Relaxed crystal structures

Cu2AgP2 (R-3m), relaxed in r2SCAN+rVV10:
{"group": "R-3m", "cell": {"a": 3.736, "c": 19.6}, "sites": [["Cu", "6c", 0, 0, 0.1317], ["Ag", "3a", 0, 0, 0], ["P", "6c", 0, 0, 0.2478]]}

Cu2AgP2 (I4/mmm), relaxed in r2SCAN+rVV10:
{"group": "I4/mmm", "cell": {"a": 3.971, "c": 9.313}, "sites": [["Ag", "2a", 0, 0, 0], ["Cu", "4d", 0, 0.5, 0.25], ["P", "4e", 0, 0, 0.3837]]}

Cu2AgP2 (Cmcm), relaxed in r2SCAN+rVV10:
{"group": "Cmcm", "cell": {"a": 3.17, "b": 9.973, "c": 10.585}, "sites": [["Cu", "4a", 0, 0, 0], ["Cu", "4c", 0, 0.3108, 0.25], ["Ag", "4c", 0, 1.025, 0.25], ["P", "8f", 0, 0.2157, 0.0623]]}

Cu2AgP2 (P-1), relaxed in r2SCAN+rVV10:
{"group": "P-1", "cell": {"a": 5.684, "b": 5.002, "c": 43.247, "alpha": 88.69, "beta": 86.47, "gamma": 89.78}, "sites": [["P", "2i", 0.3572, 0.3853, 0.0126], ["Cu", "2i", 0.8051, 0.9556, 0.0123], ["P", "2i", 0.1313, 0.7165, 0.0315], ["P", "2i", 0.5845, 0.2124, 0.0475], ["Cu", "2i", 0.9107, 0.447, 0.0664], ["P", "2i", 0.3584, 0.8745, 0.0663], ["P", "2i", 0.0724, 0.0951, 0.0915], ["Cu", "2i", 0.5205, 0.5221, 0.0913], ["P", "2i", 0.8452, 0.76, 0.1105], ["P", "2i", 0.2995, 0.253, 0.1264], ["Cu", "2i", 0.6291, 0.0285, 0.145], ["P", "2i", 0.074, 0.5858, 0.1449], ["P", "2i", 0.7886, 0.3657, 0.1711], ["Cu", "2i", 0.249, 0.907, 0.1703], ["P", "2i", 0.5644, 0.6875, 0.1928], ["P", "2i", 0.017, 0.1569, 0.2029], ["Cu", "2i", 0.2891, 0.4338, 0.2195], ["P", "2i", 0.7579, 0.896, 0.2277], ["Cu", "2i", 0.4999, 0.1068, 0.2594], ["Cu", "2i", -0.021, 0.69, 0.2618], ["Cu", "2i", 0.0587, 0.2076, 0.2626], ["Cu", "2i", 0.4075, 0.5765, 0.2694], ["P", "2i", 0.2317, 0.9061, 0.2953], ["P", "2i", 0.7204, 0.3839, 0.2904], ["Cu", "2i", -0.0577, 0.1332, 0.3237], ["Cu", "2i", 0.476, 0.1298, 0.3287], ["Cu", "2i", -0.0507, 0.6342, 0.3218], ["Cu", "2i", 0.4749, 0.6275, 0.3279], ["P", "2i", 0.171, 0.3812, 0.3556], ["P", "2i", 0.7243, 0.8704, 0.359], ["Cu", "2i", -0.0174, 0.1089, 0.392], ["Cu", "2i", 0.8866, 0.6025, 0.3944], ["Ag", "2i", 0.5311, 0.252, 0.3909], ["Ag", "2i", 0.3287, 0.7514, 0.3903], ["Ag", "2i", 0.2632, 0.3443, 0.4444], ["Ag", "2i", 0.7684, 0.3353, 0.4458], ["Ag", "2i", 0.0336, 0.8422, 0.4455], ["Ag", "2i", 0.5373, 0.8388, 0.4448], ["Ag", "2i", 0.2511, 0.003, 0.4996], ["Ag", "1g", 0, 0.5, 0.5], ["Ag", "1h", 0.5, 0.5, 0.5]]}

Cu2AgP2 (P1), relaxed in r2SCAN+rVV10:
{"group": "P1", "cell": {"a": 5.643, "b": 5.024, "c": 43.51, "alpha": 88.98, "beta": 85.64, "gamma": 89.58}, "sites": [["P", "1a", 0.3572, 0.3853, 0.0126], ["Cu", "1a", 0.8053, 0.9523, 0.0122], ["P", "1a", 0.1295, 0.7175, 0.0315], ["P", "1a", 0.5829, 0.2133, 0.0472], ["Cu", "1a", 0.9069, 0.4481, 0.0662], ["P", "1a", 0.355, 0.8769, 0.0659], ["P", "1a", 0.0641, 0.0972, 0.0913], ["Cu", "1a", 0.5129, 0.5252, 0.0909], ["P", "1a", 0.835, 0.7638, 0.1103], ["P", "1a", 0.2888, 0.2572, 0.1258], ["Cu", "1a", 0.6186, 0.043, 0.1439], ["P", "1a", 0.0629, 0.5914, 0.1444], ["P", "1a", 0.7741, 0.3742, 0.1708], ["Cu", "1a", 0.2377, 0.9112, 0.1696], ["P", "1a", 0.5452, 0.6934, 0.1927], ["P", "1a", 0.0015, 0.1621, 0.2021], ["Cu", "1a", 0.2725, 0.4356, 0.2192], ["P", "1a", 0.7392, 0.9041, 0.2271], ["Cu", "1a", 0.4823, 0.1147, 0.26], ["Cu", "1a", 0.9593, 0.692, 0.2605], ["Cu", "1a", 0.0331, 0.2086, 0.261], ["Cu", "1a", 0.3966, 0.5892, 0.2679], ["P", "1a", 0.1964, 0.9097, 0.2936], ["P", "1a", 0.7069, 0.3958, 0.2899], ["Cu", "1a", 0.9183, 0.1479, 0.3251], ["Cu", "1a", 0.4458, 0.1465, 0.3243], ["Cu", "1a", 0.9218, 0.6471, 0.3237], ["Cu", "1a", 0.4439, 0.6445, 0.3251], ["P", "1a", 0.1626, 0.3916, 0.3553], ["P", "1a", 0.663, 0.8883, 0.3575], ["Cu", "1a", 0.8967, 0.1382, 0.3879], ["Cu", "1a", 0.3922, 0.1378, 0.388], ["Cu", "1a", 0.8988, 0.6352, 0.3886], ["Cu", "1a", 0.3885, 0.6352, 0.388], ["P", "1a", 0.1262, 0.8838, 0.4202], ["P", "1a", 0.6247, 0.3821, 0.4205], ["Cu", "1a", 0.8619, 0.1293, 0.4525], ["Cu", "1a", 0.3511, 0.1299, 0.4523], ["Cu", "1a", 0.8613, 0.6271, 0.4518], ["Cu", "1a", 0.3524, 0.6274, 0.4524], ["P", "1a", 0.0866, 0.3752, 0.4856], ["P", "1a", 0.5891, 0.8736, 0.483], ["Cu", "1a", 0.8121, 0.1187, 0.5143], ["Cu", "1a", 0.3225, 0.1132, 0.5146], ["Cu", "1a", 0.814, 0.6227, 0.5148], ["Cu", "1a", 0.3292, 0.6191, 0.5145], ["Ag", "1a", 0.0371, 0.8623, 0.5612], ["Ag", "1a", 0.5371, 0.8631, 0.5621], ["Ag", "1a", 0.2815, 0.3604, 0.5671], ["Ag", "1a", 0.7788, 0.3601, 0.5672], ["Ag", "1a", 0.0005, 0.1808, 0.6201], ["Ag", "1a", 0.4995, 0.1807, 0.6206], ["Ag", "1a", 0.2512, 0.6886, 0.6187], ["Ag", "1a", 0.7516, 0.6868, 0.619], ["Ag", "1a", -0.0323, 0.5038, 0.6737], ["Ag", "1a", 0.4653, 0.5061, 0.6743], ["Ag", "1a", 0.2191, -0.0004, 0.6747], ["Ag", "1a", 0.7197, 0.0015, 0.674], ["Ag", "1a", 0.9387, 0.823, 0.7286], ["Ag", "1a", 0.4482, 0.8076, 0.7301], ["Ag", "1a", 0.1687, 0.3336, 0.7279], ["Ag", "1a", 0.6795, 0.3132, 0.7278], ["P", "1a", 0.2733, 0.0843, 0.7736], ["Cu", "1a", 0.7165, 0.5955, 0.7781], ["P", "1a", 0.9958, 0.8411, 0.7977], ["P", "1a", 0.4709, 0.3107, 0.8059], ["Cu", "1a", 0.757, 0.079, 0.8315], ["P", "1a", 0.2255, 0.6202, 0.8283], ["P", "1a", 0.9414, 0.4001, 0.8554], ["Cu", "1a", 0.3804, 0.9311, 0.8579], ["P", "1a", 0.7194, 0.7368, 0.874], ["P", "1a", 0.1709, 0.2308, 0.8895], ["Cu", "1a", 0.4901, 0.4726, 0.9088], ["P", "1a", 0.941, 0.8991, 0.9088], ["P", "1a", 0.6491, 0.12, 0.9339], ["Cu", "1a", 0.0973, 0.5484, 0.9339], ["P", "1a", 0.4215, 0.7834, 0.9527], ["P", "1a", 0.8743, 0.2787, 0.9684], ["Cu", "1a", 0.1989, 0.0441, 0.9877], ["P", "1a", 0.6469, 0.6113, 0.9873]]}

Cu2AgP2 (P21/c), relaxed in r2SCAN+rVV10:
{"group": "P2_1/c", "cell": {"a": 10.393, "b": 4.737, "c": 7.183, "beta": 123.27}, "sites": [["Cu", "4e", 0.2568, 0.4704, 0.3469], ["P", "4e", 0.3496, 0.7878, 0.6576], ["P", "4e", 0.4335, 0.1301, 0.547], ["Cu", "4e", 0.131, 0.5784, 0.5772], ["Ag", "4e", 0.0596, 0.0917, 0.3725]]}

Cu2AgP2 (P1), relaxed in r2SCAN+rVV10:
{"group": "P1", "cell": {"a": 34.177, "b": 4.847, "c": 7.432, "alpha": 89.85, "beta": 93.07, "gamma": 90.99}, "sites": [["Cu", "1a", 0.0218, 0.461, 0.374], ["Cu", "1a", 0.0225, 0.0202, 0.8353], ["P", "1a", 0.0395, 0.7803, 0.5896], ["P", "1a", 0.0336, 0.7068, 0.0873], ["P", "1a", 0.063, 0.1207, 0.4328], ["P", "1a", 0.0606, 0.3717, 0.9335], ["P", "1a", 0.0897, 0.8822, 0.2214], ["P", "1a", 0.0921, 0.6097, 0.7286], ["P", "1a", 0.1157, 0.2192, 0.0634], ["P", "1a", 0.1178, 0.2831, 0.5636], ["Cu", "1a", 0.1308, 0.5476, 0.3146], ["Cu", "1a", 0.132, 0.9602, 0.8216], ["Cu", "1a", 0.1767, 0.4659, 0.0813], ["Cu", "1a", 0.1773, 0.0425, 0.5843], ["P", "1a", 0.1918, 0.7879, 0.3355], ["P", "1a", 0.1925, 0.728, 0.8353], ["P", "1a", 0.217, 0.1266, 0.1748], ["P", "1a", 0.2174, 0.3936, 0.6757], ["P", "1a", 0.2467, 0.8983, 0.9671], ["P", "1a", 0.2463, 0.6296, 0.4657], ["P", "1a", 0.2718, 0.2374, 0.8061], ["P", "1a", 0.2713, 0.2959, 0.3062], ["Cu", "1a", 0.2868, 0.558, 0.0603], ["Cu", "1a", 0.2865, 0.9786, 0.5592], ["Cu", "1a", 0.3322, 0.4857, 0.824], ["Cu", "1a", 0.3322, 0.0645, 0.3238], ["P", "1a", 0.3473, 0.8057, 0.0776], ["P", "1a", 0.3474, 0.7475, 0.5775], ["P", "1a", 0.3723, 0.1453, 0.9168], ["P", "1a", 0.3723, 0.414, 0.4173], ["P", "1a", 0.4018, 0.917, 0.7085], ["P", "1a", 0.4017, 0.6491, 0.2082], ["P", "1a", 0.4267, 0.2563, 0.5477], ["P", "1a", 0.4266, 0.3154, 1.048], ["Cu", "1a", 0.4421, 0.5779, 0.8019], ["Cu", "1a", 0.4419, 0.9991, 0.3007], ["Cu", "1a", 0.4872, 0.4996, 0.5649], ["Cu", "1a", 0.4872, 0.0837, 1.0637], ["P", "1a", 0.5029, 0.8266, 0.8196], ["P", "1a", 0.5021, 0.7612, 0.3191], ["P", "1a", 0.5276, 0.1617, 0.6564], ["P", "1a", 0.5269, 0.4359, 0.1539], ["P", "1a", 0.5574, 0.925, 0.4499], ["P", "1a", 0.5583, 0.6761, 0.9496], ["P", "1a", 0.5798, 0.2696, 0.2927], ["P", "1a", 0.5816, 0.3345, 0.7944], ["Cu", "1a", 0.5993, 0.5891, 0.5299], ["Cu", "1a", 0.6009, 1.0252, 1.024], ["Ag", "1a", 0.6382, 0.1305, 0.5907], ["Ag", "1a", 0.6457, 0.4074, 0.2067], ["Ag", "1a", 0.6545, 0.595, 0.8499], ["Ag", "1a", 0.6786, 0.6813, 0.5039], ["Ag", "1a", 0.6812, 0.9118, 0.1499], ["Ag", "1a", 0.7041, 1.0645, 0.8071], ["Ag", "1a", 0.7166, 0.1994, 0.449], ["Ag", "1a", 0.7228, 0.4222, 0.0984], ["Ag", "1a", 0.7431, 0.5682, 0.7418], ["Ag", "1a", 0.7585, 0.721, 0.3913], ["Ag", "1a", 0.7666, 0.9245, 0.045], ["Ag", "1a", 0.7885, 1.0721, 0.6971], ["Ag", "1a", 0.7948, 0.229, 0.3381], ["Ag", "1a", 0.8018, 0.4356, 0.9918], ["Ag", "1a", 0.8275, 0.5945, 0.6128], ["Ag", "1a", 0.8456, 0.7215, 0.2663], ["Cu", "1a", 0.8594, 0.7572, 0.9071], ["Cu", "1a", 0.8599, 1.1306, 0.5261], ["Cu", "1a", 0.8619, 0.217, 0.1908], ["Cu", "1a", 0.8617, 0.2386, 0.8553], ["Cu", "1a", 0.9143, -0.0106, 0.0554], ["Cu", "1a", 0.9125, 0.495, 0.0545], ["Cu", "1a", 0.9162, -0.0651, 0.3857], ["Cu", "1a", 0.9149, 0.4383, 0.3875], ["Cu", "1a", 0.9146, -0.0179, 0.7162], ["Cu", "1a", 0.911, 0.4938, 0.7058], ["Cu", "1a", 0.9671, 0.213, 0.2265], ["Cu", "1a", 0.9696, 0.7155, 0.2271], ["Cu", "1a", 0.9701, 0.2051, 0.5657], ["Cu", "1a", 0.9715, 0.7036, 0.5713], ["Cu", "1a", 0.9635, 0.2655, 0.8931], ["Cu", "1a", 0.9656, 0.755, 0.9007]]}

Cu2AgP2 (P-1), relaxed in r2SCAN+rVV10:
{"group": "P-1", "cell": {"a": 5.233, "b": 8.942, "c": 3.863, "alpha": 76.24, "beta": 64.1, "gamma": 75.53}, "sites": [["P", "2i", 0.8118, 0.0901, 0.0245], ["P", "2i", 0.107, 0.279, 0.808], ["Cu", "2i", 0.5467, 0.0916, 0.6812], ["Cu", "2i", 1.0594, 0.4171, 0.2612], ["Ag", "2i", 0.5687, 0.3853, 0.2781]]}

Cu3P2 (P21/c), no spin, relaxed in r2SCAN+rVV10:
{"group": "P2_1/c", "cell": {"a": 10.345, "b": 4.514, "c": 7.044, "beta": 124.74}, "sites": [["Cu", "4e", 0.236, 0.4511, 0.3205], ["P", "4e", 0.3414, 0.7935, 0.644], ["P", "4e", 0.4347, 0.1404, 0.5433], ["Cu", "4e", 0.1281, 0.5667, 0.576], ["Cu", "4e", 0.049, 0.0789, 0.3656]]}

Cu2AgP2 (P21/c), relaxed in r2SCAN+rVV10:
{"group": "P2_1/c", "cell": {"a": 19.521, "b": 5.64, "c": 5.463, "beta": 92.2}, "sites": [["Cu", "4e", 0.0003, 0.2501, 0.0006], ["Cu", "4e", 0.1318, 0.7144, 0.531], ["Cu", "4e", 0.1432, 0.2358, 0.0388], ["Cu", "4e", 0.2232, 0.5718, 0.2354], ["Ag", "4e", 0.4275, 0.6429, 0.9223], ["Ag", "4e", 0.4558, 0.138, 0.8496], ["P", "4e", 0.0666, 0.005, 0.7567], ["P", "4e", 0.2045, 0.5103, 0.8127], ["P", "4e", 0.3161, 0.056, 0.2732], ["P", "4e", 0.3262, 0.0669, 0.8709]]}
